Relaxed point defects in Cu2BeGeSe4 (I-4)

Each is one defect in a periodic cell, named by the atoms that it adds and removes. Nearby atoms may have rearranged, and its site needn't be the most stable one. Unless it was free, the lattice is the bulk crystal's, which may come from another functional.

Ge in place of one Se atom (Be6Cu12Ge7Se23, charge -1, atomic moments summing to 0.7 μB), relaxed in r2SCAN:
48
Lattice="2.7512 -8.2535 -5.3507 2.7512 8.2535 -5.3507 8.2535 -2.7512 5.3507" pbc="T T T"
Cu 5.516 -2.719 -8.046
Cu 5.415 2.733 -8.02
Be 8.249 -0.027 -7.945
Se 4.094 -4.169 -6.788
Se 6.972 -1.369 -6.711
Se 4.039 1.267 -6.738
Cu 2.773 -2.755 -5.361
Ge 5.403 -5.607 -5.278
Cu 8.316 -2.787 -5.31
Ge 5.531 -0.023 -5.349
Cu 2.763 2.757 -5.338
Se 6.82 -4.066 -3.986
Se 12.318 -4.049 -3.976
Se 4.203 4.09 -3.966
Se 4.193 -1.436 -3.939
Se 9.717 -1.426 -3.934
Se 6.815 1.446 -3.939
Ge 4.105 -7.044 -3.824
Cu 8.221 -5.511 -2.694
Be 5.526 -2.798 -2.73
Be 10.994 -2.776 -2.694
Cu 2.764 0.018 -2.661
Cu 8.255 0.005 -2.661
Be 5.489 2.763 -2.686
Se 9.7 -9.527 -1.45
Se 4.196 -4.121 -1.469
Se 6.807 -6.968 -1.414
Se 9.689 -4.082 -1.427
Se 6.797 -1.455 -1.427
Se 1.298 -1.39 -1.384
Se 4.206 1.478 -1.426
Se 9.705 1.456 -1.408
Se 6.84 4.078 -1.439
Cu 10.986 -10.914 0.007
Ge 8.286 -8.216 0.007
Cu 5.507 -5.513 -0.005
Ge 2.784 -2.737 -0.029
Ge 8.269 -2.736 -0.027
Cu 5.489 -0.003 -0.03
Ge 8.24 2.756 0.003
Se 9.568 -6.751 1.439
Se 6.938 -4.17 1.379
Se 4.055 -1.279 1.403
Se 9.566 -1.301 1.408
Se 6.922 1.303 1.385
Cu 5.511 -2.714 2.64
Be 8.246 -5.454 2.684
Be 8.272 0.05 2.671

Ge in place of one Cu atom (Be6Cu11Ge7Se24, charge +3), loosely relaxed in r2SCAN:
48
Lattice="2.7512 -8.2535 -5.3507 2.7512 8.2535 -5.3507 8.2535 -2.7512 5.3507" pbc="T T T"
Ge 5.513 -0.004 -10.686
Cu 5.513 -2.751 -8.023
Be 8.251 -0.071 -7.971
Cu 5.473 2.781 -8.014
Se 4.037 -4.173 -6.782
Se 4.075 1.323 -6.751
Se 6.929 -1.333 -6.726
Ge 5.57 -5.428 -5.456
Cu 8.243 2.747 -5.351
Cu 2.747 -2.757 -5.341
Cu 8.252 -2.784 -5.333
Ge 5.497 0.008 -5.335
Ge 10.912 0.036 -5.259
Cu 2.753 2.744 -5.349
Ge 5.571 5.446 -5.271
Se 4.173 -1.444 -3.951
Se 6.826 1.439 -3.95
Se 4.192 -6.885 -3.93
Se 6.804 -4.076 -3.92
Se 12.3 -4.09 -3.92
Se 9.648 -1.46 -3.914
Se 4.172 4.053 -3.939
Cu 8.249 -5.495 -2.659
Be 5.495 -2.724 -2.69
Cu 2.776 0.031 -2.7
Cu 8.231 0 -2.663
Be 5.512 2.738 -2.709
Be 10.923 2.749 -2.737
Cu 8.26 5.479 -2.672
Be 10.979 -2.685 -2.62
Se 9.676 -9.562 -1.415
Se 6.812 -6.944 -1.423
Se 4.194 -4.053 -1.427
Se 9.709 -4.077 -1.419
Se 1.355 -1.43 -1.44
Se 6.803 -1.433 -1.408
Se 4.218 1.424 -1.425
Se 9.718 1.416 -1.432
Se 6.803 4.061 -1.418
Ge 8.211 2.673 -0.095
Ge 8.262 -2.742 -0.038
Cu 5.513 -0.006 0.019
Se 9.556 -6.793 1.414
Se 6.929 -4.172 1.367
Se 4.086 -1.295 1.44
Se 9.573 -1.318 1.384
Se 6.932 1.319 1.423
Be 8.32 0.015 2.598

Ge in place of one Cu atom (Be6Cu11Ge7Se24, charge +1), loosely relaxed in r2SCAN:
48
Lattice="2.7512 -8.2535 -5.3507 2.7512 8.2535 -5.3507 8.2535 -2.7512 5.3507" pbc="T T T"
Cu 5.568 -2.784 -8.009
Be 8.275 -0.015 -8.012
Cu 5.479 2.766 -8.003
Se 4.072 -4.181 -6.757
Se 6.96 -1.308 -6.771
Se 4.059 1.309 -6.761
Ge 5.556 -5.451 -5.381
Ge 5.52 0.006 -5.357
Cu 2.756 -2.752 -5.345
Cu 8.254 -2.75 -5.345
Ge 10.935 0.064 -5.338
Cu 8.27 2.752 -5.296
Ge 5.584 5.418 -5.346
Se 4.201 -1.43 -3.965
Se 4.196 4.043 -3.958
Se 4.265 -6.857 -3.896
Se 6.834 -4.04 -3.93
Se 9.672 -1.428 -3.947
Se 6.819 1.441 -3.931
Se 12.159 -4.2 -3.768
Cu 8.249 -5.488 -2.656
Be 5.503 -2.741 -2.685
Cu 8.25 0.007 -2.658
Cu 2.791 0.061 -2.716
Be 5.504 2.745 -2.689
Be 10.999 2.698 -2.711
Cu 8.225 5.494 -2.675
Be 10.932 -2.719 -2.621
Se 1.519 -1.608 -1.558
Se 9.549 -9.379 -1.536
Se 6.776 -6.9 -1.409
Se 4.256 -4.115 -1.414
Se 9.666 -4.051 -1.369
Se 6.807 -1.439 -1.407
Se 4.206 1.444 -1.413
Se 9.698 1.439 -1.398
Se 6.801 4.072 -1.418
Ge 10.957 5.431 -0.08
Ge 8.221 -2.745 0.023
Cu 5.49 -0.018 -0.008
Cu 11.001 -0.015 0.004
Ge 8.193 2.715 -0.025
Se 9.568 -6.831 1.39
Se 4.058 -1.317 1.393
Se 9.547 -1.296 1.42
Se 6.892 1.311 1.393
Se 6.944 -4.186 1.456
Be 8.27 0.076 2.615

Ge in place of one Cu atom (Be6Cu11Ge7Se24, charge +2, atomic moments summing to 0.7 μB), loosely relaxed in r2SCAN:
48
Lattice="2.7512 -8.2535 -5.3507 2.7512 8.2535 -5.3507 8.2535 -2.7512 5.3507" pbc="T T T"
Cu 5.535 -2.777 -8.017
Be 8.269 -0.042 -7.99
Cu 5.472 2.776 -8.005
Se 4.054 -4.184 -6.764
Se 6.937 -1.317 -6.759
Se 4.063 1.313 -6.758
Ge 5.57 -5.437 -5.413
Cu 2.75 -2.758 -5.343
Cu 8.25 -2.754 -5.348
Ge 5.511 0.011 -5.348
Ge 10.927 0.046 -5.299
Cu 8.25 2.752 -5.335
Ge 5.569 5.435 -5.31
Se 4.193 -1.443 -3.963
Se 4.252 -6.849 -3.889
Se 6.831 -4.05 -3.928
Se 9.662 -1.444 -3.933
Se 6.825 1.441 -3.94
Se 4.186 4.045 -3.95
Se 12.226 -4.154 -3.849
Cu 8.25 -5.493 -2.658
Be 5.504 -2.733 -2.688
Cu 2.788 0.038 -2.717
Cu 8.24 0.001 -2.66
Be 5.508 2.74 -2.697
Be 10.959 2.721 -2.723
Cu 8.244 5.484 -2.679
Be 10.954 -2.708 -2.624
Se 9.606 -9.472 -1.478
Se 1.43 -1.518 -1.497
Se 6.798 -6.924 -1.413
Se 4.218 -4.075 -1.422
Se 9.687 -4.067 -1.394
Se 6.804 -1.435 -1.405
Se 4.209 1.433 -1.42
Se 9.704 1.425 -1.415
Se 6.8 4.068 -1.418
Ge 8.199 2.692 -0.063
Ge 8.24 -2.746 -0.007
Cu 5.501 -0.008 0.007
Cu 11.002 -0.009 0.003
Ge 10.999 5.483 -0.006
Se 9.56 -6.813 1.403
Se 6.935 -4.185 1.407
Se 4.069 -1.308 1.412
Se 9.559 -1.308 1.403
Se 6.914 1.315 1.41
Be 8.291 0.041 2.61

Ge in place of one Be atom (Be5Cu12Ge7Se24, charge +2), loosely relaxed in r2SCAN:
48
Lattice="2.7512 -8.2535 -5.3507 2.7512 8.2535 -5.3507 8.2535 -2.7512 5.3507" pbc="T T T"
Cu 5.497 -0.005 -10.685
Cu 5.485 -2.745 -7.997
Cu 5.482 2.759 -8.022
Se 4.056 -4.193 -6.758
Se 6.961 -1.338 -6.78
Se 4.061 1.302 -6.783
Ge 5.453 -0.075 -5.421
Ge 5.436 -5.456 -5.278
Cu 2.748 -2.756 -5.341
Cu 8.229 -2.725 -5.301
Se 6.914 1.374 -4.059
Se 4.093 4.113 -4.044
Se 4.159 -6.948 -3.922
Se 6.822 -4.061 -3.919
Se 12.332 -4.057 -3.922
Se 4.186 -1.449 -3.939
Se 9.699 -1.435 -3.942
Be 5.494 -8.241 -2.682
Cu 8.255 -5.498 -2.653
Be 10.987 -2.763 -2.678
Be 5.512 -2.745 -2.677
Cu 2.721 -0.015 -2.716
Cu 8.267 -0.025 -2.664
Ge 5.513 2.739 -2.668
Se 9.698 -9.571 -1.397
Se 6.815 -6.947 -1.418
Se 4.19 -4.063 -1.432
Se 9.698 -4.071 -1.408
Se 1.291 -1.42 -1.428
Se 6.821 -1.441 -1.409
Se 9.698 1.435 -1.434
Se 4.114 1.332 -1.307
Se 6.902 4.163 -1.31
Ge 2.792 -2.693 -0.074
Ge 8.26 -8.245 -0.003
Cu 5.543 -5.46 -0.039
Ge 8.271 -2.753 -0.011
Cu 5.553 -0.035 0.047
Cu 10.975 -0.05 -0.043
Ge 8.323 2.695 0.065
Se 9.564 -6.811 1.41
Se 6.946 -4.179 1.398
Se 4.052 -1.307 1.418
Se 9.555 -1.3 1.409
Se 6.937 1.316 1.437
Be 8.254 -5.497 2.642
Cu 5.536 -2.715 2.641
Be 8.243 -0.015 2.683

Be in place of one Cu atom (Be17Cu31Ge16Se64, charge +1), relaxed in r2SCAN:
128
Lattice="0 -11.0047 -10.7014 -11.0047 0 -10.7014 11.0047 0 -10.7014" pbc="T T T"
Be 2.735 -10.992 -29.395
Se -1.365 -9.624 -28.208
Cu 2.737 -8.259 -26.769
Ge 0.054 -10.994 -26.745
Se -4.194 -9.551 -25.356
Se 1.322 -9.548 -25.318
Se -1.328 -6.953 -25.319
Cu -2.759 -10.996 -24.088
Be -0.003 -8.251 -24.046
Se -6.841 -9.566 -22.792
Se -1.317 -9.572 -22.806
Se 4.198 -9.564 -22.808
Se -4.199 -6.94 -22.807
Se 1.315 -6.934 -22.805
Se -1.312 -4.07 -22.812
Ge -2.752 -8.25 -21.401
Ge 2.753 -8.253 -21.401
Ge 8.27 -8.306 -21.423
Cu 0 -5.499 -21.407
Se -4.063 -9.693 -19.996
Se 1.44 -9.692 -19.993
Se 6.935 -9.697 -20.001
Se -6.935 -6.803 -20
Se -1.445 -6.808 -19.992
Se 4.061 -6.808 -19.994
Se -4.059 -4.185 -19.986
Se 1.443 -4.187 -19.992
Se -1.441 -1.309 -19.998
Se -9.628 -9.615 -19.945
Be 8.265 -10.983 -18.758
Be -2.753 -10.999 -18.725
Be 2.746 -11.001 -18.724
Cu 5.5 -8.251 -18.733
Cu -5.5 -8.25 -18.734
Cu -0.001 -8.25 -18.733
Be -2.751 -5.499 -18.723
Be 2.751 -5.502 -18.724
Be 8.27 -5.51 -18.694
Cu -0.002 -2.753 -18.734
Se -6.941 -9.685 -17.458
Se -1.444 -9.687 -17.462
Se 4.063 -9.686 -17.465
Se -9.639 -6.88 -17.509
Se -4.063 -6.817 -17.463
Se 1.445 -6.817 -17.463
Se 6.943 -6.817 -17.459
Se -6.965 -4.21 -17.473
Se -1.443 -4.183 -17.459
Se 4.063 -4.185 -17.465
Se -4.041 -1.289 -17.474
Se 1.447 -1.324 -17.461
Ge 5.504 -11.001 -16.062
Cu -2.754 -8.253 -16.059
Cu 2.757 -8.251 -16.06
Cu 8.269 -8.246 -16.069
Ge -5.504 -5.502 -16.061
Ge 0.004 -5.5 -16.063
Ge 5.502 -5.496 -16.056
Cu 2.761 -2.757 -16.056
Cu -2.751 -2.744 -16.063
Ge 10.951 -5.513 -16.041
Se -6.813 -6.951 -14.654
Se -1.313 -6.932 -14.65
Se -9.699 -4.087 -14.663
Se -1.307 -1.409 -14.663
Se -4.193 -9.563 -14.642
Se 1.311 -9.567 -14.648
Se 4.193 -6.937 -14.646
Se -4.192 -4.057 -14.646
Se 1.303 -4.051 -14.649
Se 6.806 -4.056 -14.643
Se -6.813 -1.437 -14.646
Se 4.195 -1.438 -14.645
Be -5.496 -8.254 -13.369
Be 0 -8.249 -13.403
Be 5.494 -8.248 -13.37
Cu -8.249 -5.508 -13.387
Cu -2.74 -5.487 -13.379
Cu 2.76 -5.483 -13.394
Cu 8.237 -5.495 -13.377
Be 10.998 -2.757 -13.378
Be -5.504 -2.749 -13.375
Be 0.005 -2.739 -13.379
Be 5.501 -2.747 -13.372
Cu 2.764 -0.001 -13.379
Cu 8.247 -0.014 -13.391
Se -1.294 -9.586 -12.139
Se -4.162 -6.936 -12.091
Se 1.296 -6.915 -12.136
Se -6.811 -4.068 -12.11
Se -1.298 -4.06 -12.1
Se 4.193 -4.062 -12.109
Se -9.707 -1.436 -12.1
Se -4.194 -1.433 -12.109
Se 1.312 -1.429 -12.11
Se 6.812 -1.436 -12.107
Cu -0.003 -10.993 -10.698
Ge 2.738 -8.198 -10.719
Cu -5.497 -5.502 -10.705
Cu 0.003 -5.511 -10.699
Cu 5.516 -5.486 -10.712
Ge -2.75 -2.75 -10.702
Ge 8.252 -2.755 -10.707
Ge -8.254 -2.75 -10.703
Ge 2.753 -2.745 -10.708
Cu -5.506 0 -10.706
Cu 0 -0.002 -10.706
Cu 5.49 -0.013 -10.71
Se -4.037 -4.207 -9.283
Se 1.438 -4.185 -9.297
Se -6.97 -1.291 -9.284
Se -1.446 -1.31 -9.289
Se 4.054 -1.31 -9.285
Se -1.377 -6.886 -9.245
Be 2.736 -5.518 -8.059
Be -0.001 -8.251 -8.028
Cu -5.501 -2.748 -8.034
Cu 0 -2.744 -8.032
Cu 5.499 -2.747 -8.029
Se -1.446 -4.176 -6.758
Se -4.063 -1.312 -6.765
Se 1.442 -1.316 -6.759
Cu 2.753 -2.755 -5.361
Cu -2.76 -2.744 -5.356
Ge -5.498 -0.002 -5.352
Ge -0.002 0 -5.36
Se -1.306 -1.445 -3.948
Cu 2.741 -0.008 -2.677

One Cu vacancy (Be16Cu31Ge16Se64, charge -1), relaxed in r2SCAN:
127
Lattice="0 -11.0047 -10.7014 -11.0047 0 -10.7014 11.0047 0 -10.7014" pbc="T T T"
Be -2.735 -10.974 -29.382
Se -1.355 -9.668 -28.24
Ge -5.495 -11.001 -26.75
Ge -0.044 -10.996 -26.785
Cu -2.693 -8.293 -26.828
Se 1.29 -9.567 -25.368
Se -4.176 -9.547 -25.361
Se -1.3 -6.94 -25.372
Cu -2.755 -11 -24.085
Cu 2.733 -11.001 -24.093
Be -5.498 -8.259 -24.074
Be -0.004 -8.252 -24.099
Be 5.491 -8.243 -24.075
Se -6.813 -9.567 -22.808
Se -1.308 -9.565 -22.815
Se 4.185 -9.571 -22.816
Se -4.188 -6.934 -22.816
Se 1.303 -6.942 -22.813
Se -1.31 -4.06 -22.81
Cu 5.506 -10.999 -21.405
Ge -8.272 -8.29 -21.369
Ge -2.753 -8.255 -21.409
Ge 2.75 -8.252 -21.408
Cu 0 -5.503 -21.409
Ge -2.742 -2.739 -21.394
Cu -10.965 -10.94 -21.349
Se -4.064 -9.691 -19.992
Se 1.44 -9.693 -19.993
Se 6.951 -9.69 -19.992
Se -6.957 -6.815 -19.991
Se -1.448 -6.811 -19.992
Se 4.057 -6.811 -19.991
Se -4.062 -4.19 -19.995
Se 1.442 -4.19 -19.994
Se -1.441 -1.288 -19.986
Se -9.598 -9.602 -19.91
Be -8.295 -10.982 -18.759
Be 2.75 -11.003 -18.72
Cu -5.515 -8.255 -18.729
Cu -0.003 -8.251 -18.731
Cu 5.511 -8.25 -18.731
Be -8.277 -5.531 -18.683
Be -2.757 -5.5 -18.72
Be 2.751 -5.498 -18.722
Cu -0.004 -2.741 -18.737
Se -6.966 -9.683 -17.464
Se -1.444 -9.688 -17.457
Se 4.062 -9.69 -17.456
Se -9.653 -6.839 -17.54
Se -4.066 -6.815 -17.456
Se 1.44 -6.815 -17.458
Se 6.96 -6.82 -17.468
Se -6.948 -4.188 -17.456
Se -1.441 -4.187 -17.459
Se 4.061 -4.186 -17.456
Se -4.063 -1.314 -17.456
Se 1.433 -1.311 -17.457
Ge -5.516 -10.995 -16.065
Cu -2.753 -8.252 -16.055
Cu 2.75 -8.255 -16.056
Cu -8.323 -8.215 -16.119
Ge -10.969 -5.514 -16.087
Ge 5.515 -5.512 -16.065
Cu -2.754 -2.754 -16.055
Cu 2.743 -2.748 -16.058
Ge 0.001 -11.002 -16.05
Ge -5.514 -5.505 -16.049
Ge -0.003 -5.503 -16.048
Se -6.836 -6.956 -14.66
Se -4.207 -9.557 -14.643
Se 1.3 -9.554 -14.635
Se -1.308 -6.946 -14.635
Se 4.2 -6.945 -14.644
Se -9.702 -4.055 -14.638
Se -4.203 -4.063 -14.639
Se 1.304 -4.064 -14.635
Se 6.807 -4.061 -14.641
Se -6.813 -1.433 -14.639
Se -1.314 -1.446 -14.638
Se 4.192 -1.437 -14.642
Cu -2.753 -10.985 -13.378
Cu 2.742 -10.999 -13.379
Cu -8.259 -5.506 -13.384
Cu -2.751 -5.5 -13.38
Cu 2.746 -5.518 -13.381
Cu 8.269 -5.504 -13.392
Be -0.011 -2.758 -13.366
Be -11.001 -2.74 -13.366
Be -5.508 -2.749 -13.371
Be 5.499 -2.749 -13.371
Be -0.005 -8.251 -13.342
Se -1.321 -9.556 -12.085
Se -4.197 -6.935 -12.108
Se 1.315 -6.947 -12.086
Se -6.819 -4.064 -12.11
Se -1.302 -4.087 -12.089
Se 4.187 -4.068 -12.111
Se -9.709 -1.412 -12.088
Se -4.193 -1.438 -12.109
Se 1.306 -1.441 -12.108
Se 6.815 -1.434 -12.109
Ge -2.74 -8.212 -10.668
Cu -5.501 -5.498 -10.707
Cu 5.496 -5.509 -10.704
Ge -2.749 -2.756 -10.706
Ge 2.741 -2.761 -10.695
Ge -8.258 -2.744 -10.707
Cu -5.508 -0.004 -10.707
Cu -0.003 0 -10.708
Cu -0.043 -5.563 -10.649
Se -4.057 -4.19 -9.291
Se 1.435 -4.209 -9.288
Se -6.957 -1.305 -9.29
Se -1.449 -1.306 -9.292
Se 4.055 -1.309 -9.292
Se -1.416 -6.896 -9.211
Be -2.719 -5.518 -8.06
Cu -0.003 -2.758 -8.037
Cu 5.499 -2.751 -8.025
Cu -5.507 -2.748 -8.037
Be -2.757 0.001 -8.021
Se -1.438 -4.189 -6.756
Se -4.065 -1.315 -6.756
Se 1.436 -1.314 -6.76
Cu -2.746 -2.753 -5.357
Cu 2.748 -2.751 -5.353
Se -1.311 -1.432 -3.934

Cu in place of one Be atom (Be15Cu33Ge16Se64, charge -1), relaxed in r2SCAN:
128
Lattice="0 -11.0047 -10.7014 -11.0047 0 -10.7014 11.0047 0 -10.7014" pbc="T T T"
Se -1.428 -9.711 -28.156
Se 1.379 -9.621 -25.413
Se -1.386 -6.897 -25.414
Se -4.195 -9.563 -25.346
Cu -0.004 -8.262 -24.079
Be 5.484 -8.266 -24.064
Be -5.492 -8.249 -24.064
Be 0.005 -2.773 -24.069
Se -6.814 -9.571 -22.813
Se 4.173 -9.567 -22.8
Se -4.174 -6.955 -22.799
Se 1.371 -6.884 -22.751
Se -1.306 -4.086 -22.8
Se -1.37 -9.646 -22.746
Ge -8.253 -8.26 -21.401
Ge -2.761 -8.317 -21.387
Ge 8.249 -8.257 -21.403
Ge 2.765 -8.205 -21.385
Cu -5.495 -5.517 -21.411
Cu 0.009 -5.51 -21.384
Cu 5.495 -5.514 -21.409
Ge -2.753 -2.764 -21.408
Ge 2.755 -2.761 -21.401
Se -9.565 -9.7 -19.992
Se -4.1 -9.701 -19.95
Se 1.454 -9.685 -19.993
Se 6.951 -9.711 -19.995
Se -6.96 -6.803 -19.993
Se -1.457 -6.831 -19.995
Se -4.063 -4.2 -19.989
Se 1.458 -4.197 -19.979
Se -1.452 -1.315 -19.996
Se 4.094 -6.812 -19.949
Cu -0.029 -2.782 -18.753
Be 2.749 -10.994 -18.726
Cu -0.006 -8.261 -18.731
Cu 5.523 -8.277 -18.721
Cu 11 -8.258 -18.731
Cu -5.526 -8.233 -18.722
Be -8.272 -5.506 -18.711
Be -2.753 -5.522 -18.728
Be 2.766 -5.506 -18.71
Cu 5.497 -2.757 -18.729
Be -2.743 -0.005 -18.711
Be 2.745 -0.022 -18.726
Se -6.941 -9.711 -17.474
Se -1.448 -9.7 -17.453
Se 4.065 -9.694 -17.452
Se -9.585 -6.807 -17.455
Se -4.066 -6.821 -17.453
Se 1.44 -6.822 -17.454
Se 6.939 -6.804 -17.471
Se -6.948 -4.193 -17.455
Se -1.454 -4.2 -17.456
Se 1.436 -1.358 -17.498
Se -4.064 -1.323 -17.456
Se 4.061 -4.187 -17.444
Cu -8.241 -8.25 -16.092
Cu -2.756 -8.262 -16.053
Cu 2.751 -8.258 -16.052
Cu 8.232 -8.272 -16.094
Ge 0.001 -5.504 -16.052
Ge 10.945 -5.497 -16.063
Cu 2.745 -2.75 -16.055
Cu 8.255 -2.763 -16.056
Cu -2.743 -2.748 -16.053
Ge 0.054 -0.016 -16.064
Ge -5.508 -5.509 -16.047
Ge 5.506 -5.504 -16.049
Ge -5.501 -0.006 -16.046
Ge 5.494 -0.009 -16.049
Se -4.204 -9.568 -14.636
Se 1.301 -9.57 -14.639
Se -6.82 -6.954 -14.645
Se -1.31 -6.945 -14.64
Se 4.198 -6.948 -14.638
Se -9.712 -4.083 -14.644
Se -4.199 -4.06 -14.642
Se 1.303 -4.062 -14.633
Se 6.803 -4.055 -14.638
Se -6.815 -1.452 -14.643
Se 4.198 -1.459 -14.639
Se -1.298 -1.432 -14.648
Be -0.006 -8.259 -13.37
Cu -8.233 -5.502 -13.379
Cu -2.757 -5.504 -13.383
Cu 2.75 -5.506 -13.379
Cu 8.247 -5.49 -13.385
Be -5.506 -2.754 -13.366
Be 5.5 -2.758 -13.372
Be -0.012 -2.744 -13.372
Cu -2.772 -0.011 -13.386
Cu 2.754 -0.023 -13.387
Cu 8.246 -0.011 -13.382
Se -1.317 -9.573 -12.109
Se -4.197 -6.945 -12.113
Se 1.309 -6.947 -12.107
Se -6.803 -4.064 -12.106
Se -1.315 -4.067 -12.106
Se 4.195 -4.075 -12.105
Se -9.696 -1.446 -12.104
Se -4.205 -1.444 -12.107
Se 1.309 -1.437 -12.106
Se 6.806 -1.443 -12.104
Cu -0.005 -5.51 -10.71
Ge -2.759 -2.752 -10.701
Ge 2.752 -2.755 -10.707
Cu -5.5 0.001 -10.705
Cu 0.012 -0.023 -10.682
Cu 5.492 -0.003 -10.71
Se -1.449 -6.815 -9.29
Se -4.07 -4.196 -9.298
Se 1.441 -4.196 -9.295
Se -6.943 -1.314 -9.296
Se -1.463 -1.315 -9.277
Se 4.055 -1.314 -9.286
Be -2.753 -5.488 -8.025
Cu 5.497 -2.759 -8.029
Cu 0.023 -2.728 -8.046
Be -2.775 -0.007 -8.01
Se -1.442 -4.155 -6.795
Se 1.452 -1.31 -6.753
Se -4.067 -1.327 -6.744
Cu 2.737 -2.767 -5.352
Ge -0.005 -0.012 -5.349
Se -1.308 -1.453 -3.931
Cu 2.748 -0.008 -2.681
Cu -0.002 -0.006 -0.007
